Relaxed surfaces of MgIn2Y3 (P-3m1)

Miller indices refer to the conventional cell with roughly a = 5.3 Å, c = 6.5 Å. A slab's termination, or an adsorbate's site, needn't be the most stable one. Unless it was free, the lattice is the bulk crystal's, which may come from another functional.

A (11-20) slab (10 In, 5 Mg and 15 Y atoms), relaxed in r2SCAN+rVV10:
30
Lattice="6.525 0 0 0 9.1465 0 0 0 25.8615" pbc="T T F"
Y 1.291 3.119 7.533
Y 5.234 6.027 7.533
Mg 0 0 7.599
In 4.596 2.946 7.62
In 1.929 6.2 7.62
Y 3.262 0 7.695
Mg 0 4.573 10.191
Y 5.307 1.502 10.316
In 1.967 1.561 10.277
Y 3.262 4.573 10.306
Y 1.218 7.645 10.316
In 4.558 7.585 10.277
Mg 0 0 12.931
Y 3.262 0 12.931
In 4.501 3.047 12.931
Y 1.178 3.073 12.931
In 2.024 6.099 12.931
Y 5.347 6.074 12.931
Y 5.307 1.502 15.545
Y 1.218 7.645 15.545
In 1.967 1.561 15.584
Y 3.262 4.573 15.556
In 4.558 7.585 15.584
Mg 0 4.573 15.67
Y 3.262 0 18.166
In 4.596 2.946 18.241
In 1.929 6.2 18.241
Mg 0 0 18.263
Y 1.291 3.119 18.329
Y 5.234 6.027 18.329

A (10-12) slab (10 In, 5 Mg and 15 Y atoms), relaxed in r2SCAN+rVV10:
30
Lattice="5.2807 0 0 0 11.2354 0 0 0 26.2598" pbc="T T F"
In 2.64 11.174 7.64
Y 0 1.843 7.688
Y 0 5.587 7.748
Mg 2.64 7.555 7.728
In 2.64 3.882 7.952
Y 0 9.536 7.951
In 0 7.436 10.318
Y 2.64 1.839 10.387
Mg 0 3.749 10.433
Y 2.64 9.392 10.473
In 0 0.192 10.644
Y 2.64 5.763 10.609
In 2.64 3.694 12.962
Y 0 9.349 12.981
Mg 2.64 0.066 13.13
Y 0 5.684 13.13
Y 0 2.019 13.279
In 2.64 7.674 13.298
In 0 11.176 15.616
Y 2.64 5.605 15.651
Y 2.64 1.976 15.786
Mg 0 7.62 15.826
In 0 3.932 15.942
Y 2.64 9.529 15.873
Y 0 1.832 18.308
In 2.64 7.486 18.308
Mg 2.64 3.814 18.532
Y 0 5.781 18.512
In 2.64 0.194 18.62
Y 0 9.525 18.571

A (01-11) slab (8 In, 4 Mg and 12 Y atoms), relaxed in r2SCAN+rVV10 with the first 12 atoms held:
24
Lattice="5.2807 0 0 -2.6404 7.9681 0 0 0 28.6112" pbc="T T F"
In 0 0.138 11.395
Mg 2.64 2.625 11.513
In 0 5.112 11.632
Y 2.64 5.387 13.301
Y 0 7.921 13.386
Y 0 2.488 13.471
In 2.64 2.763 15.14
Mg 0 5.25 15.258
In 2.64 7.737 15.377
Y 2.64 0.044 17.046
Y 0 2.578 17.131
Y 2.64 5.112 17.216
Mg 0 0.065 7.626
In 0 5.318 7.819
In 2.64 2.533 7.929
Y 0 2.692 9.56
Y 2.64 5.329 9.589
Y 0 7.858 9.621
In 0 5.395 18.951
Mg 2.64 7.861 19.046
In 2.64 2.43 19.099
Y 0 2.664 20.803
Y 2.64 5.163 20.858
Y 0 7.838 20.924

A (21-32) slab (14 In, 7 Mg and 21 Y atoms), relaxed in r2SCAN+rVV10:
42
Lattice="8.3941 0 0 -1.75 12.2905 0 0 0 24.6576" pbc="T T F"
Mg 4.942 7.611 7.73
Y 5.867 1.289 7.79
Y -0.782 9.591 7.766
In -0.046 3.352 7.949
Y 2.224 5.536 7.881
In 1.542 11.646 7.986
In 4.98 10.764 8.931
Mg 3.183 2.628 9.001
Y 5.772 4.767 9.095
Y 0.636 0.613 9.25
In -0.26 6.942 9.304
Y 2.437 8.843 9.316
In 3.456 6.142 10.734
Y 4.376 0.024 10.782
In 6.641 2.218 10.802
Mg -0.008 10.325 10.786
Y 0.86 4.152 10.868
Y 5.743 8.363 10.853
In 1.785 1.263 12.172
Y 4.081 3.444 12.32
Mg 6.644 5.484 12.329
Y 0.813 7.524 12.337
Y 5.769 11.629 12.329
In 3.109 9.704 12.486
Y 7.545 2.604 13.804
Y 4.034 6.816 13.79
Mg 4.902 0.643 13.872
In 1.439 4.825 13.923
In 6.647 8.75 13.856
Y 0.518 10.943 13.876
Y 2.457 2.125 15.341
In 5.155 4.026 15.354
Y 4.258 10.355 15.407
Y -0.878 6.201 15.562
In 8.308 0.203 15.727
Mg 1.712 8.339 15.656
In 4.94 7.616 16.708
In 1.602 11.612 16.671
Y 2.67 5.432 16.776
Y 5.676 1.377 16.891
Mg -0.048 3.357 16.928
Y -0.973 9.679 16.868

A (11-24) slab (16 In, 8 Mg and 24 Y atoms), relaxed in r2SCAN+rVV10:
48
Lattice="9.1465 0 0 0 12.4145 0 0 0 25.6868" pbc="T T F"
Y 1.502 10.943 7.803
In 1.118 4.741 7.94
Y 8.972 1.735 8.019
Mg 0.199 7.717 8.068
In 7.652 11.23 8.158
Y 7.236 5.097 8.499
Mg 3.965 6.117 8.509
Y 6.146 8.594 8.977
In 6.167 2.251 9.256
Y 4.728 11.798 9.311
In 3.043 8.927 9.449
Y 3.151 2.99 9.452
In 1.698 0.357 10.349
Y 1.522 6.384 10.659
Y 0.034 9.68 10.724
Mg 0.061 3.475 10.78
In 7.652 6.757 11.134
Y 7.767 0.478 11.273
Y 6.06 4.15 11.81
In 6.107 10.24 11.833
Mg 4.517 1.302 11.942
Y 4.563 7.374 11.967
In 2.991 4.314 12.377
Y 3.04 10.773 12.411
Y 1.534 1.761 13.276
In 1.583 8.22 13.31
Y 0.01 5.161 13.72
Mg 0.056 11.233 13.744
In 7.613 2.295 13.853
Y 7.659 8.384 13.877
Y 5.953 12.057 14.413
In 6.068 5.778 14.553
Mg 4.512 9.059 14.906
Y 4.539 2.855 14.963
Y 3.051 6.151 15.028
In 2.875 12.178 15.338
In 1.53 3.608 16.238
Y 1.422 9.545 16.235
Y 8.991 0.736 16.375
In 7.553 10.284 16.431
Y 7.574 3.941 16.71
Mg 0.608 6.418 17.178
Y 6.484 7.437 17.188
In 6.068 1.304 17.529
Mg 4.374 4.818 17.618
In 3.456 7.794 17.747
Y 4.747 10.8 17.667
Y 3.071 1.592 17.884

A (22-41) slab (32 In, 16 Mg and 48 Y atoms), relaxed in r2SCAN+rVV10:
96
Lattice="14.0779 0 0 -5.9425 17.3009 0 0 0 25.6517" pbc="T T F"
Mg -5.754 16.922 7.752
Y 0.235 3.238 8.055
Y -2.538 12.278 8.065
In 0.298 6.424 8.294
Y 2.953 1.171 8.414
Y 0.083 9.736 8.396
In -3.026 15.309 8.357
In 3.181 4.471 8.59
Y 3.156 7.643 8.573
In 0.509 12.903 8.613
Y 0.031 16.032 8.55
Mg 6.091 2.061 8.947
Y 6.217 5.44 8.945
Y 3.409 14.203 8.933
Mg 3.037 10.939 8.958
In 5.97 8.572 9.418
In 2.843 17.219 9.39
Y 6.122 11.728 9.467
Y 9.107 3.054 9.631
In 6.447 14.934 9.722
In 9.228 6.272 9.824
Y 9.04 9.473 9.767
Y 11.97 0.784 9.873
Mg 9.078 12.843 10.022
Mg 12.07 4.121 10.096
Y -1.907 7.343 10.295
In -2.156 10.505 10.603
Y -4.868 16.029 10.701
In 0.816 1.848 10.759
In 1.193 8.344 11.022
In -1.741 17.059 11.025
Y 1.03 5.102 11.103
Y -1.938 13.807 11.111
Mg 4.106 6.223 11.334
Mg 1.211 14.864 11.305
Y 3.936 2.936 11.375
Y 0.933 11.546 11.415
In 3.923 12.703 11.722
In 6.894 4.056 11.761
Y 4.07 9.511 11.83
Y 7.059 0.852 11.856
Y 7.04 7.284 12.188
In 7.272 10.541 12.206
Y 4.134 15.936 12.229
In 10.287 1.82 12.439
Y 10.059 4.997 12.572
Y 7.07 13.676 12.596
Mg 10.146 8.255 12.682
Mg 7.115 17.016 12.969
Y -0.933 2.973 13.079
Y -3.887 11.595 13.055
In -1.161 6.15 13.213
Y -0.951 9.335 13.423
In -4.089 14.73 13.445
Y 2.086 0.686 13.464
Y 2.067 7.118 13.796
Y -0.887 15.76 13.821
In 2.232 3.915 13.891
In -0.739 12.568 13.929
Y 2.25 13.725 14.237
Mg 5.02 1.747 14.318
Y 5.19 5.034 14.277
Mg 1.973 10.407 14.347
Y 8.096 2.869 14.549
Y 5.122 11.464 14.541
In 4.924 8.212 14.626
In 1.99 16.927 14.629
In 8.31 6.122 14.893
Y 8.052 9.242 14.95
In 5.34 14.766 15.049
Y 11.033 0.627 15.357
Mg 11.134 3.849 15.555
Mg 8.183 12.427 15.63
In -0.102 1.698 15.828
Y 11.234 7.187 15.779
In -3.264 10.337 15.93
Y 8.221 15.798 15.885
Y 0.019 4.916 16.021
Y -2.939 13.543 16.184
In -2.786 16.699 16.234
In 0.341 8.052 16.262
Y 2.908 2.53 16.707
Mg 3.035 5.909 16.705
Y -0.226 11.068 16.719
Mg 0.146 14.332 16.694
In 2.675 12.368 17.039
Y 5.97 0.327 17.079
In 5.945 3.499 17.062
Y 3.152 9.239 17.101
Y 6.173 6.799 17.238
In 6.209 9.962 17.295
Y 3.1 15.535 17.256
In 8.828 1.546 17.357
Y 8.891 4.732 17.597
Y 5.721 12.993 17.587
Mg 8.937 8.349 17.9

A (10-10) slab (6 In, 3 Mg and 9 Y atoms), relaxed in r2SCAN+rVV10 with the first 6 atoms held:
18
Lattice="5.2807 0 0 0 6.525 0 0 0 27.4953" pbc="T T F"
Mg 2.64 0 12.223
Y 2.64 3.262 12.223
In 0 1.969 13.748
Y 0 5.289 13.748
Y 2.64 1.236 15.272
In 2.64 4.556 15.272
Mg 0 0.08 7.622
Y 0 3.349 7.839
In 2.64 1.997 8.895
Y 2.64 5.356 9.14
Y 0 1.271 10.662
In 0 4.589 10.729
Y 0 3.202 16.756
Mg 0 6.45 16.807
In 2.64 2.059 18.392
Y 2.64 5.38 18.408
In 0 4.401 19.69
Y 0 1.206 19.804

A (21-30) slab (18 In, 9 Mg and 27 Y atoms), relaxed in r2SCAN+rVV10:
54
Lattice="6.525 0 0 0 13.9715 0 0 0 30.2805" pbc="T T F"
In 4.376 12.804 7.82
Y 1.102 12.967 7.771
Y 3.139 9.937 8.245
Mg 6.383 9.878 8.198
Y 5.098 6.857 8.659
In 1.79 7.11 8.789
Y 1.464 4.052 9.134
In 4.744 3.886 9.394
Mg 6.513 1.229 9.79
Y 3.273 1.023 9.889
In 2.208 12.001 10.545
Y 5.514 12.023 10.608
In 4.524 8.991 11.013
Y 1.17 9.03 11.168
Mg 0.001 5.903 11.474
Y 3.259 6.011 11.704
In 1.935 3.007 12.164
Y 5.27 2.955 12.3
Y 1.218 0.012 12.793
In 4.522 13.943 12.872
Y 3.27 10.948 13.394
Mg 0.019 10.99 13.534
Y 5.301 7.962 13.896
In 1.964 8.008 14.036
Y 1.235 4.985 14.506
In 4.563 5.002 14.598
Mg 0 1.996 15.14
Y 3.262 1.996 15.14
In 1.962 12.962 15.683
Y 5.29 12.978 15.774
In 4.561 9.955 16.244
Y 1.224 10.001 16.385
Mg 6.506 6.973 16.747
Y 3.255 7.015 16.886
In 2.003 4.02 17.408
Y 5.307 3.98 17.487
Y 1.255 1.036 17.981
In 4.59 0.985 18.117
Y 3.266 11.953 18.576
Mg -0.001 12.06 18.807
Y 5.355 8.933 19.112
In 2.001 8.972 19.268
Y 1.011 5.941 19.672
In 4.317 5.962 19.736
Y 3.252 2.969 20.392
Mg 0.012 2.763 20.49
In 1.781 0.106 20.886
Y 5.061 13.912 21.147
In 4.735 10.854 21.491
Y 1.427 11.106 21.622
Y 3.386 8.026 22.036
Mg 0.142 8.085 22.083
Y 5.423 4.996 22.51
In 2.149 5.159 22.46

A (10-11) slab (16 In, 8 Mg and 24 Y atoms), relaxed in r2SCAN+rVV10:
48
Lattice="8.3941 0 0 -3.3221 10.0254 0 0 0 30.28" pbc="T T F"
Mg 4.887 9.94 7.787
Y 4.219 6.793 8.341
Y 5.83 2.051 8.447
In 3.364 3.9 9.023
In 2.012 8.97 8.954
Y 2.566 0.727 9.417
Y 0.767 5.928 9.372
In 0.091 2.792 9.807
In -1.781 7.773 9.943
Y 6.103 4.747 10.802
Y 4.476 9.896 10.941
Mg 3.364 6.69 11.399
Mg 4.992 1.655 11.503
Y 0.754 8.585 11.875
Y 2.417 3.6 11.99
In 0.203 5.652 12.698
In 1.983 0.643 12.792
Y -0.804 2.528 13.228
Y -2.489 7.516 13.259
In 3.202 9.403 13.74
In 4.927 4.417 13.757
Y 2.694 6.454 14.646
Y 4.454 1.477 14.714
Mg 0.086 8.428 15.09
Mg 1.753 3.308 15.19
Y 0.707 0.233 15.566
Y -0.855 5.281 15.634
In 7.031 2.333 16.54
In 5.306 7.319 16.523
Y 4.328 4.22 17.021
Y 2.643 9.207 17.051
In 3.178 1.067 17.488
In 1.636 6.084 17.582
Y -0.578 8.136 18.29
Y 1.085 3.151 18.405
Mg 0.169 0.055 18.777
Mg -1.525 5.046 18.881
Y 5.757 1.839 19.339
Y 4.13 6.989 19.478
In 3.62 3.962 20.337
In 1.748 8.943 20.473
Y 2.595 0.984 20.863
Y 1.072 5.808 20.908
In -0.173 2.766 21.326
In -1.525 7.836 21.257
Y 4.403 9.684 21.833
Y 6.014 4.943 21.939
Mg 5.346 1.795 22.493

A (03-32) slab (32 In, 16 Mg and 48 Y atoms), relaxed in r2SCAN+rVV10:
96
Lattice="10.5615 0 0 0 21.6064 0 0 0 26.3487" pbc="T T F"
Mg 7.927 14.132 7.529
Y 0.004 3.157 7.865
Y 2.732 5.34 8.281
Y 7.84 5.352 8.314
In 5.482 16.301 8.284
In 10.378 16.333 8.297
Y 0.029 8.113 8.526
Y 5.258 8.223 8.589
In 2.585 19.048 8.627
In 7.951 18.789 8.657
Mg 5.184 0.072 8.824
Y 7.935 10.907 9.03
Mg 0.08 21.53 8.957
Y 2.641 10.827 9.144
In 2.635 2.311 9.316
In 7.915 2.333 9.313
Y 5.353 13.331 9.449
Y 10.496 13.329 9.459
Y 2.646 16.003 9.604
In 5.28 5.421 9.942
In 10.56 5.402 10.015
Y 7.927 16.047 10.115
Mg 7.938 7.889 10.335
Y 5.252 18.706 10.341
Mg 2.624 7.827 10.409
Y 0.014 18.669 10.44
In 0.004 10.278 10.806
Y 7.868 21.136 10.783
In 5.287 10.357 10.866
Y 2.691 21.168 10.879
Y 5.284 2.41 11.081
Y 10.542 2.311 11.244
In 2.649 13.269 11.221
In 7.917 13.175 11.304
Mg 0.132 15.658 11.724
Mg 5.159 15.69 11.702
Y 2.647 4.861 11.811
Y 7.907 4.952 11.889
In 2.647 18.021 12.168
In 7.912 18.222 12.336
Y 5.302 7.485 12.352
Y 10.537 7.46 12.387
Y 7.932 10.219 12.621
Y 2.64 10.209 12.67
In 10.533 21.11 12.673
In 5.304 21.154 12.678
Mg 7.908 1.93 13.143
Mg 2.627 1.942 13.206
Y 0.004 12.709 13.151
Y 5.285 12.769 13.198
In 0.024 4.324 13.671
In 5.253 4.369 13.676
Y 2.651 15.259 13.728
Y 7.921 15.27 13.679
In 2.631 7.256 14.013
Y 0.021 17.993 13.997
Y 5.256 18.018 13.962
In 7.928 7.457 14.181
Y 2.626 20.526 14.46
Y 7.928 20.617 14.538
Mg 5.412 9.821 14.625
Mg 10.44 9.789 14.647
In 2.637 12.303 15.044
Y 5.262 1.561 15.105
In 7.93 12.21 15.128
Y 0.003 1.462 15.268
Y 7.972 4.311 15.47
In 0.007 15.121 15.483
In 5.284 15.2 15.542
Y 2.588 4.343 15.566
Y 5.295 6.81 15.909
Mg 7.905 17.651 15.94
Y 10.532 6.773 16.008
Mg 2.658 17.589 16.014
Y 2.646 9.431 16.234
In 5.279 20.077 16.334
In -0.001 20.057 16.407
Y 7.927 9.475 16.745
Y 0.072 12.147 16.899
Y 5.215 12.149 16.889
In 2.634 1.539 17.036
In 7.915 1.561 17.033
Y 7.921 14.651 17.205
Y 2.654 14.571 17.318
Mg 5.361 3.948 17.392
Mg 10.465 3.8 17.525
In 7.866 6.43 17.721
In 2.67 6.689 17.692
Y 10.539 17.255 17.76
Y 5.31 17.366 17.823
Y 2.56 20.127 18.035
In 5.097 9.145 18.052
In 0.201 9.178 18.065
Y 8.013 20.139 18.067
Y 5.285 0.715 18.484
Mg 2.646 11.346 18.82

A (21-30) slab (24 In, 12 Mg and 36 Y atoms), relaxed in r2SCAN+rVV10 with the first 28 atoms held:
72
Lattice="6.525 0 0 0 27.943 0 0 0 25.6711" pbc="T T F"
Mg 0 9.98 11.107
Y 3.262 9.98 11.107
Mg 0 23.951 11.107
Y 3.262 23.951 11.107
In 1.969 6.986 11.683
Y 5.289 6.986 11.683
In 1.969 20.957 11.683
Y 5.289 20.957 11.683
Y 1.236 3.992 12.259
In 4.556 3.992 12.259
Y 1.236 17.963 12.259
In 4.556 17.963 12.259
Mg 0 0.998 12.836
Y 3.262 0.998 12.836
Mg 0 14.969 12.836
Y 3.262 14.969 12.836
In 1.969 11.976 13.412
Y 5.289 11.976 13.412
In 1.969 25.947 13.412
Y 5.289 25.947 13.412
Y 1.236 8.982 13.988
In 4.556 8.982 13.988
Y 1.236 22.953 13.988
In 4.556 22.953 13.988
Mg 0 5.988 14.564
Y 3.262 5.988 14.564
Mg 0 19.959 14.564
Y 3.262 19.959 14.564
Mg 6.489 27.768 7.724
Y 3.232 27.866 7.862
Y 5.166 24.805 8.137
In 1.844 25.063 8.198
In 1.998 10.743 8.314
Y 5.252 10.952 8.257
Y 0.951 7.894 8.723
In 4.259 7.982 8.708
Y 1.285 22.026 8.697
In 4.592 21.824 8.767
Mg 0.022 4.855 9.345
Mg 0.017 18.998 9.312
Y 3.261 5.016 9.414
Y 3.274 18.985 9.398
In 1.898 2.119 9.714
Y 5.343 15.926 9.901
In 2.045 16.09 9.891
Y 5.242 1.94 9.954
Y 1.368 13.044 10.356
In 4.676 12.979 10.53
In 4.593 26.882 10.535
Y 1.254 27.024 10.595
In 1.849 2.988 15.141
Y 5.271 16.886 15.076
In 1.932 17.028 15.137
Y 5.157 2.924 15.315
Y 1.283 14.028 15.717
Y 1.182 0.041 15.77
In 4.48 27.821 15.78
In 4.627 13.849 15.957
Y 3.264 10.951 16.257
Mg 6.503 11.112 16.326
Y 3.251 24.926 16.273
Mg 6.508 24.913 16.36
Y 5.574 8.074 16.948
In 1.933 22.086 16.904
In 2.266 7.985 16.963
Y 5.24 21.885 16.974
Y 1.273 5.015 17.414
In 4.527 5.225 17.357
In 4.681 18.847 17.473
Y 1.359 19.105 17.534
Y 3.293 16.045 17.809
Mg 0.036 16.142 17.947

A (12-31) slab (28 In, 14 Mg and 42 Y atoms), relaxed in r2SCAN+rVV10:
84
Lattice="11.2354 0 0 0.1329 16.7878 0 0 0 27.0723" pbc="T T F"
Y 5.743 15.998 7.826
Y 9.463 16.055 7.778
Y 2.102 16.326 7.863
Mg 7.382 1.817 8.408
Mg 7.659 9.709 8.402
In 11.104 1.677 8.531
In 4.047 1.834 8.576
In 3.675 10.107 8.731
In 0.235 10.058 8.757
Y 1.929 4.096 9.241
Y 1.934 12.643 9.214
Y 5.78 12.508 9.339
Y 9.408 4.208 9.414
Y 5.645 4.532 9.367
Y 9.461 12.527 9.385
In 3.511 6.836 9.787
Mg 0.108 6.967 9.828
In 7.757 6.902 10.055
In 3.839 14.931 10.158
In 7.691 15.132 10.176
Mg 11.353 15.121 10.17
Y 5.664 9.095 10.875
Y 5.634 0.728 11.038
Y 9.488 9.372 11.029
Y 1.916 0.812 11.104
Y 9.36 0.932 11.059
Y 1.94 9.221 11.253
Mg 3.842 3.348 11.84
In 7.368 3.292 11.792
In 0.165 3.454 11.878
In 7.434 11.627 11.895
Mg 3.835 11.744 11.861
In 0.285 11.914 11.895
Y 9.414 5.832 12.565
Y 2.004 5.964 12.572
Y 9.419 14.19 12.648
Y 5.64 5.929 12.69
Y 5.746 14.284 12.743
Y 2.074 14.406 12.754
Mg 7.512 0.029 13.536
In 11.148 8.255 13.514
Mg 7.579 8.423 13.536
In 11.234 16.669 13.468
In 3.924 0.178 13.604
In 4.01 8.592 13.558
Y 1.848 2.441 14.318
Y 9.412 2.563 14.329
Y 5.739 2.657 14.424
Y 9.518 10.917 14.382
Y 1.918 10.883 14.501
Y 5.744 11.015 14.508
In 3.637 4.933 15.177
Mg 0.087 5.102 15.211
In 7.724 5.22 15.177
In 3.758 13.393 15.194
Mg 11.316 13.498 15.233
In 7.79 13.555 15.281
Y 1.983 7.626 15.819
Y 5.67 7.474 16.043
Y 5.798 15.915 16.013
Y 2.006 16.035 15.969
Y 9.523 16.119 16.034
Y 9.494 7.752 16.197
Mg 3.805 1.726 16.902
In 7.467 1.715 16.896
In 0.083 1.916 16.914
In 7.4 9.945 17.017
Mg 3.814 9.879 17.244
In 0.412 10.011 17.285
Y 5.697 4.32 17.687
Y 9.378 4.339 17.733
Y 9.513 12.315 17.705
Y 5.749 12.638 17.659
Y 1.993 12.751 17.831
Y 1.988 4.204 17.858
In 0.247 6.739 18.341
In 3.687 6.789 18.315
In 11.111 15.013 18.496
In 4.054 15.17 18.541
Mg 7.498 7.138 18.671
Mg 7.776 15.03 18.664
Y 1.821 0.521 19.209
Y 9.415 0.849 19.246
Y 5.695 0.791 19.294
